Relaxed structures from a DFT study of P on Al's site in InAl7N8 (Cm)

They can include metastable forms and reference structures, such as a clean host or a free molecule. Learned potentials proposed many of the starting structures, and made any amorphous part.

A periodic cell (Al27In4N32P, charge +1, net moment 1 μB), relaxed in DD-RSH-CAM:
64
Lattice="-5.0701 6.3149 5.4776 5.0701 6.3149 -5.4776 -5.1002 6.3149 -5.4806" pbc="T T T"
Al -0.039 11.006 -8.205
P -2.455 12.63 -7.492
N -0.738 9.463 -7.432
Al -2.621 9.443 -7.271
N -0.674 12.629 -7.25
Al -2.622 15.816 -7.272
N -2.912 12.63 -5.783
In -5.088 6.316 -5.481
N -2.979 6.316 -5.463
N 1.9 6.315 -5.464
In 0.006 9.463 -5.478
Al -0.052 6.316 -5.436
N 2.112 9.439 -5.444
Al -5.131 9.471 -5.44
N -3.171 9.46 -5.445
Al -0.025 12.63 -5.393
Al -5.131 15.79 -5.44
N -3.171 15.801 -5.445
Al -2.531 11.034 -4.585
Al -2.531 14.226 -4.586
Al 2.557 7.841 -4.504
Al -2.552 7.885 -4.507
N -5.748 8.004 -4.46
N -5.736 10.959 -4.485
N -0.676 11.156 -4.468
N -5.736 14.302 -4.484
N -5.747 17.257 -4.459
N -0.668 7.787 -4.45
N -3.188 11.055 -2.769
N -3.189 14.207 -2.77
N -3.207 4.719 -2.691
Al -0.075 4.755 -2.698
Al -5.109 7.94 -2.728
N -3.208 7.911 -2.691
Al -0.073 7.877 -2.698
Al -5.107 11.045 -2.735
Al -0.029 11.07 -2.72
Al -5.108 14.215 -2.735
N 1.888 4.815 -2.605
N 1.885 7.82 -2.608
N -0.749 6.316 -1.952
N -5.809 9.483 -1.954
N -0.719 12.631 -1.954
Al -2.516 3.136 -1.818
N -0.599 3.152 -1.81
Al -2.624 6.315 -1.806
Al -2.516 9.495 -1.819
N -0.599 9.479 -1.809
Al -7.592 12.63 -1.823
N -5.674 12.63 -1.815
Al -2.61 12.632 -1.849
N -3.157 6.316 0.041
In 0.031 6.316 -0.037
In -5.065 9.483 -0.001
N -2.958 9.508 0.033
Al -2.524 4.726 0.956
N -5.746 7.789 1.009
Al -2.524 7.906 0.957
Al -7.622 11.062 0.97
Al -2.512 11.104 0.972
N -5.738 11.159 1.028
N -3.177 4.745 2.763
Al -5.1 7.876 2.757
N -3.178 7.886 2.763
